Relaxed structures from a DFT study of the step N-MoF5* + NH3 → N-MoF4(NH2)* + HF (earlier: MoF6 binds at N-H and loses F as HF; one surface proton had also moved) on β-Si3N4(0001) with 6.0 NH2 and 6.0 NH per nm²

They can include metastable forms, forms that only their symmetry keeps from distorting, and reference structures, such as a clean host or a free molecule. Many lattices were held, and may come from another functional. Learned potentials proposed many of the starting structures, and made any amorphous part.

A slab (4 F, 46 H, 1 Mo, 70 N and 45 Si atoms), relaxed in r2SCAN+rVV10 with the first 60 atoms held:
166
Lattice="13.1581 0 0 -6.5791 11.3953 0 0 0 22" pbc="T T F"
H 10.907 0.976 4.75
H 6.859 1.361 4.75
H 1.971 1.461 4.75
H 4.328 4.775 4.75
H 0.28 5.159 4.75
H 8.55 5.26 4.75
H -2.251 8.573 4.75
H 6.859 8.958 4.75
H 1.971 9.058 4.75
H 4.546 1.866 5.11
H -0.657 2.727 5.11
H 9.269 3.005 5.109
H -2.033 5.664 5.11
H 5.922 6.525 5.11
H 2.689 6.803 5.109
H 4.546 9.463 5.11
H -0.657 10.323 5.11
H -3.89 10.602 5.109
N 8.772 0 5.947
Si 10.487 0.212 5.947
Si 7.731 1.379 5.947
Si 1.52 2.207 5.947
N -0.203 2.392 5.947
N 4.609 2.426 5.947
N 8.752 2.779 5.947
N 2.193 3.798 5.947
Si 3.908 4.011 5.947
Si 1.152 5.177 5.947
Si 8.099 6.006 5.947
N -1.97 6.225 5.947
N 6.376 6.191 5.947
N 2.173 6.577 5.947
N -4.386 7.597 5.947
Si -2.672 7.809 5.947
Si 7.731 8.975 5.947
Si 1.52 9.804 5.947
N -0.203 9.989 5.947
N 4.609 10.023 5.947
N -4.406 10.375 5.947
N 4.386 0 7.399
N 10.985 1.02 7.399
N 1.97 1.372 7.399
N 6.783 1.406 7.399
Si 5.059 1.591 7.399
Si -1.152 2.42 7.399
Si 9.251 3.586 7.399
N -2.193 3.799 7.399
N 4.406 4.818 7.399
N 0.203 5.205 7.399
N 8.549 5.171 7.399
Si -1.52 5.389 7.399
Si 5.427 6.218 7.399
Si 2.672 7.384 7.399
N 4.386 7.597 7.399
N -2.173 8.617 7.399
N 1.97 8.969 7.399
N 6.782 9.003 7.399
Si 5.059 9.188 7.399
Si -1.152 10.017 7.399
Si -3.908 11.183 7.399
Si 1.504 2.207 8.849
N -0.22 2.398 8.844
N 4.621 2.418 8.845
N 8.76 2.795 8.846
Si 1.153 5.18 8.846
N -1.962 6.215 8.84
N 6.361 6.183 8.844
N 2.186 6.581 8.848
Si 1.5 9.81 8.845
N -0.219 9.985 8.846
N 4.616 10.007 8.849
N -4.396 10.39 8.842
Si 10.495 0.201 8.855
Si 7.742 1.392 8.852
N 2.188 3.8 8.872
Si 3.91 3.999 8.852
Si 8.088 6.008 8.853
N -4.385 7.597 8.869
Si -2.668 7.801 8.852
Si 7.74 8.987 8.859
N 2.194 11.391 8.875
Si 2.71 7.434 10.247
N 10.985 1.007 10.304
N 1.963 1.385 10.297
N 6.802 1.418 10.303
Si 5.086 1.583 10.301
Si -1.17 2.41 10.304
Si 9.237 3.608 10.313
N 4.379 4.816 10.311
N 0.208 5.24 10.303
N 8.522 5.181 10.31
Si -1.526 5.393 10.304
Si 5.423 6.198 10.303
N -2.167 8.598 10.305
N 1.937 8.959 10.307
N 6.809 9.015 10.316
Si 5.099 9.196 10.313
Si -1.165 10.001 10.311
Si -3.905 11.204 10.3
N 4.394 0.001 10.388
N 10.961 3.803 10.394
N 4.401 7.598 10.378
N -0.143 2.441 11.669
N 4.593 2.45 11.682
N 8.747 2.738 11.695
N 6.409 6.216 11.692
N -2.036 6.256 11.684
N 2.197 6.546 11.739
N -0.153 10.011 11.693
N 4.554 10.051 11.673
N -4.402 10.351 11.68
Si 10.489 0.23 11.783
Si 7.722 1.375 11.776
Si 1.547 2.202 11.767
Si 3.921 4.004 11.787
Si 1.095 5.081 11.765
Si 8.107 6.021 11.778
Si -2.7 7.835 11.773
Si 7.733 8.994 11.81
Si 1.54 9.84 11.757
N 8.778 0.013 11.899
N 2.206 3.805 11.889
N 8.757 7.606 11.903
H 3.053 6.323 12.284
H 4.226 1.824 12.399
H 9.497 2.69 12.389
H -0.519 3.031 12.411
H -2.483 5.626 12.356
H 5.958 6.748 12.433
H 1.757 7.258 12.352
H -3.674 10.347 12.394
H -0.503 10.679 12.383
H 4.5 9.474 12.509
N 10.923 1.135 13.179
N 6.742 1.271 13.191
N 2.108 1.412 13.183
N 4.308 4.853 13.201
N 0.139 5.147 13.169
N 8.676 5.205 13.182
H -0.607 5.832 13.177
N -2.262 8.727 13.176
N 2.006 8.928 13.16
H 11.909 1.33 13.292
H 8.371 4.257 13.349
N 6.924 9.147 13.302
H 1.792 0.474 13.387
H 6.115 2.036 13.4
H 5.228 5.192 13.42
H -1.285 8.875 13.38
H 6.364 9.979 13.438
F 4.427 7.7 13.782
H 6.436 8.384 13.753
H 3.64 5.066 13.928
H 10.577 0.679 14.019
H 7.262 0.994 14.016
H 2.129 1.986 14.016
H 0.674 5.19 14.03
H 8.662 5.756 14.031
H -2.802 8.523 14.006
F 2.29 6.594 14.615
Mo 2.812 8.453 14.658
F 3.88 10.041 14.688
H 0.483 9.475 15.491
N 1.361 9.066 15.779
F 3.632 8.09 16.371
H 1.443 8.98 16.785

A slab (4 F, 46 H, 1 Mo, 70 N and 45 Si atoms), relaxed in rev-vdW-DF2 with the first 60 atoms held:
166
Lattice="13.1581 0 0 -6.5791 11.3953 0 0 0 22" pbc="T T F"
H 10.907 0.976 4.75
H 6.859 1.361 4.75
H 1.971 1.461 4.75
H 4.328 4.775 4.75
H 0.28 5.159 4.75
H 8.55 5.26 4.75
H -2.251 8.573 4.75
H 6.859 8.958 4.75
H 1.971 9.058 4.75
H 4.546 1.866 5.11
H -0.657 2.727 5.11
H 9.269 3.005 5.109
H -2.033 5.664 5.11
H 5.922 6.525 5.11
H 2.689 6.803 5.109
H 4.546 9.463 5.11
H -0.657 10.323 5.11
H -3.89 10.602 5.109
N 8.772 0 5.947
Si 10.487 0.212 5.947
Si 7.731 1.379 5.947
Si 1.52 2.207 5.947
N -0.203 2.392 5.947
N 4.609 2.426 5.947
N 8.752 2.779 5.947
N 2.193 3.798 5.947
Si 3.908 4.011 5.947
Si 1.152 5.177 5.947
Si 8.099 6.006 5.947
N -1.97 6.225 5.947
N 6.376 6.191 5.947
N 2.173 6.577 5.947
N -4.386 7.597 5.947
Si -2.672 7.809 5.947
Si 7.731 8.975 5.947
Si 1.52 9.804 5.947
N -0.203 9.989 5.947
N 4.609 10.023 5.947
N -4.406 10.375 5.947
N 4.386 0 7.399
N 10.985 1.02 7.399
N 1.97 1.372 7.399
N 6.783 1.406 7.399
Si 5.059 1.591 7.399
Si -1.152 2.42 7.399
Si 9.251 3.586 7.399
N -2.193 3.799 7.399
N 4.406 4.818 7.399
N 0.203 5.205 7.399
N 8.549 5.171 7.399
Si -1.52 5.389 7.399
Si 5.427 6.218 7.399
Si 2.672 7.384 7.399
N 4.386 7.597 7.399
N -2.173 8.617 7.399
N 1.97 8.969 7.399
N 6.782 9.003 7.399
Si 5.059 9.188 7.399
Si -1.152 10.017 7.399
Si -3.908 11.183 7.399
Si 10.498 0.207 8.872
Si 7.735 1.391 8.869
Si 1.508 2.201 8.865
N -0.22 2.4 8.857
N 4.619 2.418 8.857
N 8.762 2.793 8.859
N 2.188 3.8 8.89
Si 3.912 4.005 8.866
Si 1.145 5.179 8.863
Si 8.094 6.002 8.869
N -1.965 6.214 8.852
N 6.362 6.185 8.856
N 2.188 6.579 8.861
N -4.385 7.597 8.888
Si -2.665 7.808 8.868
Si 7.732 8.987 8.876
Si 1.504 9.803 8.862
N -0.219 9.987 8.858
N 4.614 10.006 8.862
N -4.395 10.389 8.854
N 2.194 11.391 8.894
N 10.992 1.002 10.336
N 1.958 1.381 10.327
N 6.801 1.427 10.334
Si 5.08 1.591 10.328
Si -1.161 2.412 10.331
Si 9.235 3.598 10.34
N 4.385 4.815 10.337
N 0.206 5.248 10.333
N 8.517 5.177 10.34
Si -1.533 5.4 10.33
Si 5.432 6.201 10.327
Si 2.707 7.423 10.277
N -2.161 8.597 10.334
N 1.931 8.953 10.336
N 6.809 9.024 10.348
Si 5.093 9.203 10.34
Si -1.156 10.004 10.336
Si -3.906 11.196 10.324
N 4.395 0.003 10.409
N 10.96 3.802 10.419
N 4.403 7.598 10.404
N -0.148 2.447 11.718
N 4.591 2.444 11.734
N 8.753 2.74 11.746
N 6.406 6.219 11.737
N -2.041 6.25 11.731
N -0.159 10.02 11.739
N 4.546 10.041 11.723
N -4.389 10.354 11.726
Si 10.493 0.235 11.831
Si 7.714 1.377 11.822
Si 1.549 2.197 11.81
Si 3.925 4.011 11.823
Si 1.087 5.09 11.811
Si 8.111 6.015 11.823
N 2.207 6.546 11.789
Si -2.696 7.842 11.818
Si 1.542 9.832 11.801
N 8.777 0.014 11.945
N 2.206 3.807 11.935
Si 7.727 9.001 11.858
N 8.756 7.608 11.953
H 3.079 6.288 12.326
H 4.179 1.807 12.433
H 9.525 2.669 12.429
H -0.516 3.073 12.449
H -2.513 5.613 12.395
H 1.796 7.281 12.419
H -3.633 10.324 12.427
H -0.499 10.719 12.419
H 5.958 6.781 12.47
H 4.48 9.447 12.557
N 10.919 1.153 13.235
N 6.725 1.253 13.245
N 2.132 1.405 13.234
N 4.288 4.928 13.22
N 0.121 5.142 13.225
N 8.696 5.196 13.234
H -0.641 5.824 13.219
N -2.261 8.753 13.226
N 2.001 8.913 13.212
H 11.91 1.372 13.346
H 1.836 0.447 13.423
H 8.404 4.233 13.396
H -1.273 8.913 13.417
N 6.923 9.172 13.363
H 6.076 2.012 13.452
H 5.222 5.24 13.465
H 6.374 10.025 13.487
H 6.409 8.417 13.823
H 3.636 5.011 14
F 4.436 7.778 13.986
H 10.571 0.691 14.083
H 7.254 0.982 14.078
H 2.111 1.977 14.08
H 0.665 5.214 14.09
H 8.671 5.75 14.092
H -2.79 8.526 14.068
F 2.267 6.6 14.731
Mo 2.744 8.483 14.772
F 3.742 10.128 14.843
H 0.32 9.462 15.431
N 1.194 9.076 15.786
F 3.46 8.175 16.55
H 1.208 9.015 16.807

A slab (4 F, 46 H, 1 Mo, 70 N and 45 Si atoms), relaxed in PBEsol with the first 60 atoms held:
166
Lattice="13.1581 0 0 -6.5791 11.3953 0 0 0 22" pbc="T T F"
H 10.907 0.976 4.75
H 6.859 1.361 4.75
H 1.971 1.461 4.75
H 4.328 4.775 4.75
H 0.28 5.159 4.75
H 8.55 5.26 4.75
H -2.251 8.573 4.75
H 6.859 8.958 4.75
H 1.971 9.058 4.75
H 4.546 1.866 5.11
H -0.657 2.727 5.11
H 9.269 3.005 5.109
H -2.033 5.664 5.11
H 5.922 6.525 5.11
H 2.689 6.803 5.109
H 4.546 9.463 5.11
H -0.657 10.323 5.11
H -3.89 10.602 5.109
N 8.772 0 5.947
Si 10.487 0.212 5.947
Si 7.731 1.379 5.947
Si 1.52 2.207 5.947
N -0.203 2.392 5.947
N 4.609 2.426 5.947
N 8.752 2.779 5.947
N 2.193 3.798 5.947
Si 3.908 4.011 5.947
Si 1.152 5.177 5.947
Si 8.099 6.006 5.947
N -1.97 6.225 5.947
N 6.376 6.191 5.947
N 2.173 6.577 5.947
N -4.386 7.597 5.947
Si -2.672 7.809 5.947
Si 7.731 8.975 5.947
Si 1.52 9.804 5.947
N -0.203 9.989 5.947
N 4.609 10.023 5.947
N -4.406 10.375 5.947
N 4.386 0 7.399
N 10.985 1.02 7.399
N 1.97 1.372 7.399
N 6.783 1.406 7.399
Si 5.059 1.591 7.399
Si -1.152 2.42 7.399
Si 9.251 3.586 7.399
N -2.193 3.799 7.399
N 4.406 4.818 7.399
N 0.203 5.205 7.399
N 8.549 5.171 7.399
Si -1.52 5.389 7.399
Si 5.427 6.218 7.399
Si 2.672 7.384 7.399
N 4.386 7.597 7.399
N -2.173 8.617 7.399
N 1.97 8.969 7.399
N 6.782 9.003 7.399
Si 5.059 9.188 7.399
Si -1.152 10.017 7.399
Si -3.908 11.183 7.399
N -1.969 6.215 8.847
N 6.367 6.188 8.848
N -4.395 10.386 8.849
Si 10.496 0.209 8.865
Si 7.734 1.39 8.863
Si 1.507 2.202 8.859
N -0.219 2.402 8.853
N 4.615 2.418 8.851
N 8.763 2.79 8.853
N 2.187 3.799 8.888
Si 3.91 4.004 8.857
Si 1.144 5.178 8.858
Si 8.096 6.002 8.862
N 2.19 6.574 8.855
N -4.384 7.596 8.887
Si -2.665 7.808 8.861
Si 7.734 8.984 8.869
Si 1.506 9.804 8.857
N -0.217 9.99 8.853
N 4.612 10.009 8.855
N 2.193 11.392 8.893
N 10.997 1.005 10.324
N 1.952 1.374 10.316
N 6.793 1.435 10.32
Si 5.071 1.595 10.322
Si -1.16 2.416 10.324
Si 9.238 3.59 10.333
N 4.394 4.818 10.316
N 8.513 5.166 10.327
N 0.2 5.253 10.321
Si -1.539 5.401 10.323
Si 5.435 6.206 10.313
Si 2.71 7.417 10.268
N -2.156 8.601 10.32
N 1.932 8.947 10.322
N 6.806 9.024 10.334
Si 5.091 9.202 10.328
Si -1.153 10.012 10.329
Si -3.906 11.191 10.318
N 4.393 0.005 10.405
N 10.96 3.803 10.412
N 4.406 7.599 10.394
N 4.568 2.447 11.727
N -0.149 2.462 11.714
N 8.768 2.72 11.736
N -2.057 6.248 11.723
N 6.411 6.231 11.722
N -0.155 10.035 11.73
N 4.54 10.041 11.706
N -4.379 10.343 11.719
Si 10.487 0.232 11.807
Si 7.715 1.365 11.797
Si 1.55 2.209 11.786
Si 3.915 4.022 11.791
Si 1.091 5.11 11.791
Si 8.117 6.017 11.798
N 2.22 6.543 11.772
Si -2.702 7.845 11.794
Si 7.723 8.998 11.838
Si 1.545 9.823 11.782
N 8.776 0.006 11.93
N 2.2 3.817 11.917
N 8.753 7.609 11.942
H 3.103 6.235 12.293
H 4.058 1.819 12.38
H 9.57 2.582 12.384
H -0.477 3.157 12.408
H -2.595 5.619 12.355
H 5.992 6.861 12.419
H 1.857 7.296 12.424
H -3.582 10.225 12.374
H -0.441 10.807 12.366
H 4.466 9.448 12.543
N 4.266 5.005 13.144
H -0.691 5.805 13.107
N 6.689 1.234 13.182
N 10.914 1.165 13.193
N 2.164 1.392 13.174
H 11.897 1.445 13.241
H 8.489 4.179 13.247
N 0.105 5.16 13.184
N 8.725 5.171 13.173
N -2.265 8.794 13.166
N 2.01 8.893 13.179
H 1.935 0.398 13.263
H 5.975 1.955 13.3
H 5.205 5.344 13.337
H -1.281 9.052 13.262
N 6.898 9.175 13.325
H 6.373 10.048 13.422
H 6.337 8.445 13.775
H 3.658 5.037 13.964
F 4.464 7.813 14.018
H -2.714 8.545 14.047
H 10.624 0.689 14.056
H 7.185 1.032 14.053
H 2.078 1.893 14.059
H 0.623 5.299 14.058
H 8.655 5.662 14.066
F 2.309 6.612 14.706
Mo 2.75 8.488 14.744
F 3.706 10.144 14.803
H 0.302 9.399 15.365
N 1.187 9.05 15.731
F 3.427 8.23 16.53
H 1.202 8.996 16.753
